Relaxed point defects in Ir3Si2 (P-3m1)

Each is one defect in a periodic cell, named by the atoms that it adds and removes. Nearby atoms may have rearranged, and its site needn't be the most stable one. Unless it was free, the lattice is the bulk crystal's, which may come from another functional.

One interstitial Ne atom (Ir42NeSi28), relaxed in r2SCAN with the lattice free:
71
Lattice="1.9963 -10.3733 0 5.989 17.2888 0 5.989 17.2888 10.2956" pbc="T T T"
Si 3.984 -2.272 1.026
Si 1.994 1.126 1.043
Si 4.007 4.619 1.043
Si 5.955 8.041 1.026
Si 4.023 11.507 1.026
Si 7.96 11.531 1.043
Si 5.985 14.979 1.047
Ir 3.983 -4.54 1.638
Ir 4.056 2.268 1.638
Ir 7.919 9.175 1.638
Ir 1.987 -1.164 1.682
Ir 5.993 5.758 1.682
Ir 3.988 9.216 1.669
Ir 5.982 12.682 1.682
Ne 1.992 3.453 2.567
Ir 3.993 -2.303 3.451
Ir 4.05 4.648 3.495
Ir 5.977 8.065 3.451
Ir 3.992 11.514 3.451
Ir 7.914 11.554 3.495
Ir 5.985 14.979 3.464
Ir 7.986 18.363 3.495
Si 4.009 2.292 4.09
Si 6.015 5.781 4.107
Si 3.988 9.216 4.086
Si 7.963 9.203 4.09
Si 5.95 12.689 4.107
Si 9.975 12.697 4.09
Si 7.986 16.095 4.107
Ir 5.991 3.442 5.15
Ir 7.968 6.912 5.15
Ir 7.988 13.838 5.15
Ir 3.982 6.935 5.153
Ir 5.968 10.351 5.153
Ir 10.001 17.279 5.153
Ir 7.981 20.742 5.215
Si 5.978 8.065 6.201
Si 3.991 11.515 6.201
Si 7.983 11.514 6.193
Si 5.985 14.979 6.19
Si 9.982 14.985 6.201
Si 7.987 18.442 6.193
Si 9.97 21.897 6.193
Ir 5.978 5.757 6.816
Ir 7.975 9.21 6.828
Ir 5.99 12.669 6.816
Ir 9.975 12.683 6.828
Ir 7.984 16.139 6.816
Ir 9.987 19.588 6.828
Ir 9.978 26.505 6.845
Ir 7.972 11.524 8.6
Ir 5.985 14.979 8.583
Ir 9.975 14.972 8.613
Ir 7.984 18.428 8.6
Ir 11.969 18.443 8.613
Ir 9.984 21.902 8.6
Ir 11.981 25.354 8.613
Si 7.989 9.214 9.236
Si 5.982 12.68 9.228
Si 9.972 12.669 9.236
Si 7.977 16.127 9.228
Si 9.976 19.597 9.236
Si 11.981 23.047 9.228
Si 9.978 26.505 9.239
Ir 7.981 20.742 10.213
Ir 7.958 13.832 10.275
Ir 5.992 17.261 10.275
Ir 9.971 17.274 10.279
Ir 11.991 20.76 10.275
Ir 9.99 24.2 10.279
Ir 11.968 27.669 10.279
